Relaxed point defects in TaCe6N8 (Fm-3m)

Each is one defect in a periodic cell, named by the atoms that it adds and removes. Nearby atoms may have rearranged, and its site needn't be the most stable one. Unless it was free, the lattice is the bulk crystal's, which may come from another functional.

One interstitial He atom (Ce24HeN32Ta4, net moment 17.7 μB), relaxed in r2SCAN with the lattice free:
61
Lattice="-0.0001 0.0001 -9.9394 9.9394 0.0001 0.0001 -0.0001 -9.9394 0.0001" pbc="T T T"
N 2.129 -9.925 -9.926
N 7.783 -9.925 -9.926
Ta 9.926 -9.926 -9.926
N 9.925 -7.783 -9.926
Ce 2.472 -7.44 -9.926
Ce 7.441 -7.441 -9.926
N 4.956 -7.097 -9.926
N 2.815 -4.956 -9.926
Ta 4.956 -4.956 -9.926
N 7.097 -4.956 -9.926
N 4.956 -2.815 -9.926
Ce 2.472 -2.472 -9.926
Ce 7.44 -2.472 -9.926
N 9.925 -2.129 -9.926
N 9.926 -9.926 -7.788
N 4.956 -4.956 -7.785
Ce 2.474 -9.926 -7.444
Ce 7.438 -9.926 -7.444
N 2.472 -7.441 -7.441
Ce 4.956 -7.44 -7.441
N 7.441 -7.441 -7.442
Ce 9.926 -7.438 -7.444
Ce 2.472 -4.956 -7.442
Ce 7.44 -4.956 -7.441
N 2.471 -2.471 -7.441
Ce 4.956 -2.472 -7.442
N 7.441 -2.472 -7.441
Ce 9.926 -2.474 -7.444
N 4.956 -9.925 -7.099
N 9.925 -4.956 -7.099
N 2.818 -9.926 -4.956
Ta 4.956 -9.926 -4.956
N 7.093 -9.926 -4.956
He 9.924 -9.924 -4.955
N 4.956 -7.783 -4.956
Ce 2.475 -7.438 -4.956
Ce 7.438 -7.438 -4.956
N 9.926 -7.093 -4.956
N 2.129 -4.956 -4.956
N 7.783 -4.956 -4.956
Ta 9.926 -4.956 -4.956
N 9.926 -2.818 -4.956
Ce 2.474 -2.474 -4.956
Ce 7.438 -2.475 -4.956
N 4.956 -2.129 -4.956
N 4.956 -9.925 -2.813
N 9.925 -4.956 -2.813
Ce 2.475 -9.926 -2.468
Ce 7.438 -9.926 -2.468
N 2.472 -7.441 -2.471
Ce 4.956 -7.441 -2.471
N 7.441 -7.441 -2.471
Ce 9.926 -7.438 -2.468
Ce 2.472 -4.956 -2.471
Ce 7.441 -4.956 -2.471
N 2.472 -2.472 -2.471
Ce 4.956 -2.472 -2.471
N 7.441 -2.472 -2.471
Ce 9.926 -2.475 -2.468
N 9.926 -9.926 -2.124
N 4.956 -4.956 -2.127
